Relaxed structures from a DFT study of Me-amd adsorbed on Al-terminated θ-CuAl2(001) precovered with 8.2 N per nm²

They can include metastable forms and reference structures, such as a clean host or a free molecule. Learned potentials proposed many of the starting structures, and made any amorphous part.

A slab (Al64C4Cu24H9N14), relaxed in rev-vdW-DF2 with the first 48 atoms held:
115
Lattice="12.0884 0 0 0 12.0884 0 0 0 25" pbc="T T F"
Al 3.979 0.957 6
Al 10.023 0.957 6
Al 0.957 2.065 6
Al 7.001 2.065 6
Al 5.088 3.979 6
Al 11.132 3.979 6
Al 2.065 5.088 6
Al 8.11 5.088 6
Al 3.979 7.001 6
Al 10.023 7.001 6
Al 0.957 8.11 6
Al 7.001 8.11 6
Al 5.088 10.023 6
Al 11.132 10.023 6
Al 2.065 11.132 6
Al 8.11 11.132 6
Cu 0 0 7.218
Cu 6.044 0 7.218
Cu 3.022 3.022 7.218
Cu 9.066 3.022 7.218
Cu 0 6.044 7.218
Cu 6.044 6.044 7.218
Cu 3.022 9.066 7.218
Cu 9.066 9.066 7.218
Al 2.065 0.957 8.435
Al 8.11 0.957 8.435
Al 5.088 2.065 8.435
Al 11.132 2.065 8.435
Al 0.957 3.979 8.435
Al 7.001 3.979 8.435
Al 3.979 5.088 8.435
Al 10.023 5.088 8.435
Al 2.065 7.001 8.435
Al 8.11 7.001 8.435
Al 5.088 8.11 8.435
Al 11.132 8.11 8.435
Al 0.957 10.023 8.435
Al 7.001 10.023 8.435
Al 3.979 11.132 8.435
Al 10.023 11.132 8.435
Cu 0 0 9.653
Cu 6.044 0 9.653
Cu 3.022 3.022 9.653
Cu 9.066 3.022 9.653
Cu 0 6.044 9.653
Cu 6.044 6.044 9.653
Cu 3.022 9.066 9.653
Cu 9.066 9.066 9.653
Al 11.243 3.861 10.674
Al 8.187 5.157 10.721
Al 8.194 11.248 10.688
Al 5.049 3.898 10.776
Al 2.106 5.112 10.849
Al 7.014 8.043 10.85
Al 5.105 9.967 10.753
Al 2.127 11.173 10.85
Al 4.045 1.04 10.916
Al 10.138 1.026 10.936
Al 1.114 1.92 10.92
Al 7.049 2.053 10.886
Al 4.034 7.091 10.91
Al 10.059 7.112 10.936
Al 11.164 9.972 10.858
Al 1.121 7.984 11.04
Cu 9.148 3.17 11.995
Cu 6.08 5.824 11.995
Cu 11.964 5.95 12.024
Cu 8.983 9.213 11.972
Cu 6.117 11.934 11.988
Cu 0.021 11.894 12.094
Cu 2.987 3.153 12.246
Cu 3.137 9.279 12.202
Al 0.6 3.567 13.245
Al 0.796 9.777 13.296
Al 1.558 0.99 13.626
Al 4.254 4.836 13.615
Al 4.19 11.116 13.555
Al 4.331 7.685 13.668
Al 4.525 1.871 13.789
Al 6.919 9.489 13.827
Al 7.273 3.475 13.852
N 6.177 4.994 13.881
N 12.024 5.217 13.938
N 8.764 9.462 13.928
Al 9.934 10.905 13.887
N 6.102 11.147 13.882
Al 10.243 1.839 14.047
N 9.2 3.431 13.984
Al 10.11 5.061 14.022
Al 1.375 6.503 13.969
Al 9.852 7.957 14.032
N 0.021 2.028 14.117
N 3.291 0.532 14.181
Al 7.304 0.472 14.234
N 3.209 6.266 14.166
N 6.307 1.997 14.282
Al 7.159 6.516 14.278
N 6.051 7.97 14.298
N 9.146 0.39 14.374
N 8.982 6.419 14.448
N 0.839 8.207 14.738
N 11.507 10.128 14.769
C 11.51 8.633 15.062
H 2.788 8.716 15.469
H 11.698 12.085 15.586
C 1.797 8.448 15.871
C 11.949 11.051 15.86
H 0.947 11.037 16.042
H 1.932 7.554 16.5
C 11.082 8.269 16.489
H 1.481 9.272 16.515
H 11.098 7.175 16.612
H 10.049 8.605 16.684
H 11.427 10.831 16.803
H 11.716 8.704 17.276

A slab (Al64C4Cu24H9N14), relaxed in rev-vdW-DF2 with the first 48 atoms held:
115
Lattice="12.0884 0 0 0 12.0884 0 0 0 25" pbc="T T F"
Al 3.979 0.957 6
Al 10.023 0.957 6
Al 0.957 2.065 6
Al 7.001 2.065 6
Al 5.088 3.979 6
Al 11.132 3.979 6
Al 2.065 5.088 6
Al 8.11 5.088 6
Al 3.979 7.001 6
Al 10.023 7.001 6
Al 0.957 8.11 6
Al 7.001 8.11 6
Al 5.088 10.023 6
Al 11.132 10.023 6
Al 2.065 11.132 6
Al 8.11 11.132 6
Cu 0 0 7.218
Cu 6.044 0 7.218
Cu 3.022 3.022 7.218
Cu 9.066 3.022 7.218
Cu 0 6.044 7.218
Cu 6.044 6.044 7.218
Cu 3.022 9.066 7.218
Cu 9.066 9.066 7.218
Al 2.065 0.957 8.435
Al 8.11 0.957 8.435
Al 5.088 2.065 8.435
Al 11.132 2.065 8.435
Al 0.957 3.979 8.435
Al 7.001 3.979 8.435
Al 3.979 5.088 8.435
Al 10.023 5.088 8.435
Al 2.065 7.001 8.435
Al 8.11 7.001 8.435
Al 5.088 8.11 8.435
Al 11.132 8.11 8.435
Al 0.957 10.023 8.435
Al 7.001 10.023 8.435
Al 3.979 11.132 8.435
Al 10.023 11.132 8.435
Cu 0 0 9.653
Cu 6.044 0 9.653
Cu 3.022 3.022 9.653
Cu 9.066 3.022 9.653
Cu 0 6.044 9.653
Cu 6.044 6.044 9.653
Cu 3.022 9.066 9.653
Cu 9.066 9.066 9.653
Al 11.278 3.896 10.668
Al 8.164 5.12 10.748
Al 2.102 5.206 10.739
Al 5.224 9.899 10.7
Al 2.17 11.239 10.713
Al 8.188 11.291 10.681
Al 5.111 3.835 10.795
Al 1.077 1.909 10.932
Al 7.113 1.971 10.924
Al 4.131 7.115 10.912
Al 10.011 7.132 10.928
Al 11.112 10.043 10.895
Al 10.229 0.987 11.049
Al 4.067 1.084 10.951
Al 7.072 7.893 10.983
Al 1.02 8.096 11.005
Cu 9.273 3.164 11.963
Cu 11.954 6.069 12.013
Cu 3.113 9.314 12.01
Cu 8.927 9.292 11.988
Cu 6.047 11.886 12.024
Cu 6.122 5.625 12.143
Cu 2.846 3.255 12.165
Cu 0.219 11.799 12.172
Al 3.745 5.356 13.04
Al 0.601 3.779 13.32
Al 7.33 3.807 13.533
Al 1.544 1.208 13.687
Al 4.529 2.205 13.684
Al 1.239 10.068 13.817
N 9.233 3.674 13.905
Al 7.178 6.861 13.891
N 8.755 9.744 13.934
Al 9.978 11.17 13.866
Al 10.083 5.324 13.954
N 11.993 5.439 13.952
Al 1.208 6.822 14.036
N 3.199 9.824 13.977
Al 6.906 9.782 13.963
Al 4.179 11.416 14.002
N 6.087 11.444 14.022
Al 10.263 2.099 14.125
N 6.322 2.391 14.14
N 3.046 6.662 14.139
Al 4.158 8.16 14.068
Al 9.828 8.247 14.126
Al 7.299 0.825 14.168
N 0.032 2.255 14.2
N 3.316 0.914 14.272
N 5.999 8.238 14.328
N 9.141 0.65 14.352
N 8.957 6.684 14.383
N 11.525 10.43 14.925
N 0.734 8.425 14.988
C 11.416 8.939 15.194
H 11.909 0.243 15.777
H 2.532 8.02 16.067
C 11.689 11.309 16.122
C 1.551 8.472 16.249
C 10.837 8.611 16.582
H 9.79 8.954 16.649
H 1.715 9.496 16.613
H 10.83 7.522 16.747
H 10.769 11.361 16.728
H 0.426 10.998 16.778
H 1.073 7.884 17.046
H 11.375 9.081 17.419

A slab (Al64C4Cu24H9N14), relaxed in rev-vdW-DF2 with the first 48 atoms held:
115
Lattice="12.0884 0 0 0 12.0884 0 0 0 25" pbc="T T F"
Al 3.979 0.957 6
Al 10.023 0.957 6
Al 0.957 2.065 6
Al 7.001 2.065 6
Al 5.088 3.979 6
Al 11.132 3.979 6
Al 2.065 5.088 6
Al 8.11 5.088 6
Al 3.979 7.001 6
Al 10.023 7.001 6
Al 0.957 8.11 6
Al 7.001 8.11 6
Al 5.088 10.023 6
Al 11.132 10.023 6
Al 2.065 11.132 6
Al 8.11 11.132 6
Cu 0 0 7.218
Cu 6.044 0 7.218
Cu 3.022 3.022 7.218
Cu 9.066 3.022 7.218
Cu 0 6.044 7.218
Cu 6.044 6.044 7.218
Cu 3.022 9.066 7.218
Cu 9.066 9.066 7.218
Al 2.065 0.957 8.435
Al 8.11 0.957 8.435
Al 5.088 2.065 8.435
Al 11.132 2.065 8.435
Al 0.957 3.979 8.435
Al 7.001 3.979 8.435
Al 3.979 5.088 8.435
Al 10.023 5.088 8.435
Al 2.065 7.001 8.435
Al 8.11 7.001 8.435
Al 5.088 8.11 8.435
Al 11.132 8.11 8.435
Al 0.957 10.023 8.435
Al 7.001 10.023 8.435
Al 3.979 11.132 8.435
Al 10.023 11.132 8.435
Cu 0 0 9.653
Cu 6.044 0 9.653
Cu 3.022 3.022 9.653
Cu 9.066 3.022 9.653
Cu 0 6.044 9.653
Cu 6.044 6.044 9.653
Cu 3.022 9.066 9.653
Cu 9.066 9.066 9.653
Al 5.172 3.792 10.679
Al 2.147 5.145 10.728
Al 5.126 9.946 10.739
Al 8.251 11.249 10.666
Al 11.148 3.938 10.799
Al 8.162 5.138 10.815
Al 11.184 9.931 10.809
Al 2.069 11.19 10.849
Al 4.036 0.978 10.879
Al 1.005 1.984 10.912
Al 4.022 7.129 10.896
Al 7.03 8.017 10.862
Al 10.13 1.12 10.953
Al 7.219 1.94 10.974
Al 10.108 7.082 10.975
Al 1.147 7.994 11.079
Cu 3.032 3.132 12.032
Cu 5.888 5.828 11.979
Cu 0.078 5.915 12.028
Cu 9.013 9.215 11.973
Cu 6.19 11.862 11.973
Cu 11.961 11.898 12.093
Cu 9.134 3.244 12.235
Cu 3.12 9.333 12.183
Al 6.787 3.444 13.324
Al 0.704 9.85 13.324
Al 4.237 11.122 13.528
Al 10.262 5.055 13.603
Al 1.463 0.744 13.679
Al 10.529 1.676 13.68
Al 4.39 7.819 13.651
N 5.995 5.05 13.87
Al 6.947 9.533 13.859
N 8.776 9.467 13.923
N 6.135 11.194 13.893
N 3.085 3.458 14.04
Al 1.133 3.605 13.984
Al 4.11 5.012 13.988
N 0.149 5.229 13.969
Al 1.387 6.7 13.981
Al 9.845 7.944 14.042
Al 9.858 10.968 13.958
N 3.211 0.41 14.207
Al 7.256 0.631 14.173
Al 4.218 1.934 14.202
N 0.235 2.038 14.249
Al 7.189 6.462 14.168
N 9.129 0.525 14.329
N 6.06 2.048 14.271
N 9.04 6.313 14.28
N 3.195 6.539 14.262
N 6.133 7.973 14.258
N 0.797 8.349 14.775
N 11.405 10.201 14.845
C 11.455 8.707 15.102
H 2.725 8.94 15.492
H 11.394 0.022 15.806
C 1.75 8.639 15.902
C 11.834 11.114 15.95
H 0.838 11.258 16.014
H 1.921 7.752 16.533
C 11.034 8.274 16.512
H 1.397 9.452 16.54
H 11.064 7.176 16.584
H 9.998 8.591 16.722
H 11.475 10.75 16.925
H 11.666 8.677 17.319

A slab (Al64C4Cu24H9N14), relaxed in rev-vdW-DF2 with the first 48 atoms held:
115
Lattice="12.0884 0 0 0 12.0884 0 0 0 25" pbc="T T F"
Al 3.979 0.957 6
Al 10.023 0.957 6
Al 0.957 2.065 6
Al 7.001 2.065 6
Al 5.088 3.979 6
Al 11.132 3.979 6
Al 2.065 5.088 6
Al 8.11 5.088 6
Al 3.979 7.001 6
Al 10.023 7.001 6
Al 0.957 8.11 6
Al 7.001 8.11 6
Al 5.088 10.023 6
Al 11.132 10.023 6
Al 2.065 11.132 6
Al 8.11 11.132 6
Cu 0 0 7.218
Cu 6.044 0 7.218
Cu 3.022 3.022 7.218
Cu 9.066 3.022 7.218
Cu 0 6.044 7.218
Cu 6.044 6.044 7.218
Cu 3.022 9.066 7.218
Cu 9.066 9.066 7.218
Al 2.065 0.957 8.435
Al 8.11 0.957 8.435
Al 5.088 2.065 8.435
Al 11.132 2.065 8.435
Al 0.957 3.979 8.435
Al 7.001 3.979 8.435
Al 3.979 5.088 8.435
Al 10.023 5.088 8.435
Al 2.065 7.001 8.435
Al 8.11 7.001 8.435
Al 5.088 8.11 8.435
Al 11.132 8.11 8.435
Al 0.957 10.023 8.435
Al 7.001 10.023 8.435
Al 3.979 11.132 8.435
Al 10.023 11.132 8.435
Cu 0 0 9.653
Cu 6.044 0 9.653
Cu 3.022 3.022 9.653
Cu 9.066 3.022 9.653
Cu 0 6.044 9.653
Cu 6.044 6.044 9.653
Cu 3.022 9.066 9.653
Cu 9.066 9.066 9.653
Al 11.3 3.873 10.655
Al 2.179 5.289 10.664
Al 11.183 9.93 10.742
Al 8.226 11.246 10.654
Al 5.101 3.875 10.823
Al 8.083 5.118 10.777
Al 5.131 10.014 10.783
Al 2.069 11.189 10.771
Al 10.167 1.074 10.923
Al 7.065 2.022 10.902
Al 10.008 7.026 10.868
Al 1.112 8.044 10.915
Al 7.027 8.002 10.916
Al 1.065 1.906 10.963
Al 4.185 7.228 10.972
Al 3.817 0.967 11.454
Cu 9.271 3.251 11.963
Cu 12.043 5.945 11.971
Cu 8.95 9.183 11.983
Cu 6.226 11.931 11.998
Cu 2.869 3.422 12.113
Cu 12.028 11.891 12.13
Cu 6.079 5.779 12.223
Cu 3.176 9.489 12.238
Al 3.627 5.463 13.112
Al 0.748 9.804 13.101
Al 9.812 11.481 13.295
Al 0.804 3.798 13.434
N 3.492 0.963 13.514
Al 4.639 2.489 13.608
Al 7.435 3.965 13.586
Al 7.49 7.008 13.83
Al 4.472 8.016 13.754
Al 1.516 0.905 13.882
N 9.35 3.804 13.905
N 0.063 5.469 13.929
N 9.071 9.851 13.895
Al 4.341 11.39 13.927
Al 10.259 5.424 13.953
Al 7.17 9.871 13.957
N 6.267 11.51 13.986
Al 7.329 0.98 14.149
Al 10.362 2.202 14.077
Al 1.135 7.042 14.1
N 0.155 2.248 14.187
N 6.382 2.561 14.187
N 3.002 6.861 14.176
Al 10.254 8.419 14.18
N 9.155 0.818 14.253
N 6.253 8.319 14.309
N 0.017 8.539 14.254
N 9.268 6.889 14.353
H 11.543 0.207 15.41
N 1.486 11.759 15.432
N 3.719 11.043 15.714
H 11.831 10.652 16.013
C 0.132 11.683 16.009
C 2.439 11.085 16.11
H 5.71 10.894 16.334
H 4.763 9.452 16.736
C 4.724 10.553 16.672
H 0.104 12.086 17.034
H 1.155 9.685 17.091
C 2.024 10.31 17.338
H 2.817 9.654 17.699
H 4.557 10.968 17.676
H 1.72 10.979 18.158

A slab (Al64Cu24N12), relaxed in rev-vdW-DF2 with the first 48 atoms held:
100
Lattice="12.0884 0 0 0 12.0884 0 0 0 25" pbc="T T F"
Al 3.979 0.957 6
Al 10.023 0.957 6
Al 0.957 2.065 6
Al 7.001 2.065 6
Al 5.088 3.979 6
Al 11.132 3.979 6
Al 2.065 5.088 6
Al 8.11 5.088 6
Al 3.979 7.001 6
Al 10.023 7.001 6
Al 0.957 8.11 6
Al 7.001 8.11 6
Al 5.088 10.023 6
Al 11.132 10.023 6
Al 2.065 11.132 6
Al 8.11 11.132 6
Cu 0 0 7.218
Cu 6.044 0 7.218
Cu 3.022 3.022 7.218
Cu 9.066 3.022 7.218
Cu 0 6.044 7.218
Cu 6.044 6.044 7.218
Cu 3.022 9.066 7.218
Cu 9.066 9.066 7.218
Al 2.065 0.957 8.435
Al 8.11 0.957 8.435
Al 5.088 2.065 8.435
Al 11.132 2.065 8.435
Al 0.957 3.979 8.435
Al 7.001 3.979 8.435
Al 3.979 5.088 8.435
Al 10.023 5.088 8.435
Al 2.065 7.001 8.435
Al 8.11 7.001 8.435
Al 5.088 8.11 8.435
Al 11.132 8.11 8.435
Al 0.957 10.023 8.435
Al 7.001 10.023 8.435
Al 3.979 11.132 8.435
Al 10.023 11.132 8.435
Cu 0 0 9.653
Cu 6.044 0 9.653
Cu 3.022 3.022 9.653
Cu 9.066 3.022 9.653
Cu 0 6.044 9.653
Cu 6.044 6.044 9.653
Cu 3.022 9.066 9.653
Cu 9.066 9.066 9.653
Al 11.286 3.856 10.653
Al 2.139 5.207 10.698
Al 11.175 9.924 10.734
Al 8.202 11.242 10.67
Al 5.081 3.885 10.846
Al 8.077 5.114 10.784
Al 5.139 9.97 10.764
Al 2.122 11.227 10.83
Al 4.063 1.074 10.941
Al 10.157 1.052 10.936
Al 1.075 1.89 10.947
Al 7.081 2.036 10.895
Al 9.992 7.025 10.853
Al 1.104 8.024 10.907
Al 7.015 7.973 10.931
Al 4.139 7.178 10.967
Cu 9.248 3.231 11.975
Cu 11.992 5.922 11.971
Cu 8.93 9.173 11.982
Cu 6.161 11.949 11.994
Cu 2.859 3.247 12.172
Cu 6.043 5.719 12.231
Cu 3.142 9.42 12.222
Cu 12.019 11.854 12.161
Al 3.563 5.401 13.075
Al 0.673 9.736 13.096
Al 0.7 3.766 13.399
Al 9.784 11.418 13.361
Al 7.317 3.844 13.581
Al 4.235 11.287 13.627
Al 1.505 1.112 13.664
Al 4.492 2.123 13.676
Al 4.398 7.959 13.8
N 9.249 3.733 13.922
N 12.068 5.424 13.925
Al 7.419 6.909 13.882
N 9.005 9.786 13.904
Al 10.174 5.35 13.98
Al 7.098 9.794 13.991
N 6.171 11.418 13.955
N 3.304 0.735 14.126
Al 10.272 2.14 14.147
Al 1.069 6.975 14.127
Al 7.248 0.875 14.199
N 0.052 2.233 14.198
N 6.266 2.428 14.159
N 2.936 6.787 14.16
Al 10.186 8.353 14.206
N 12.036 8.464 14.23
N 9.079 0.745 14.285
N 6.19 8.235 14.312
N 9.199 6.824 14.372
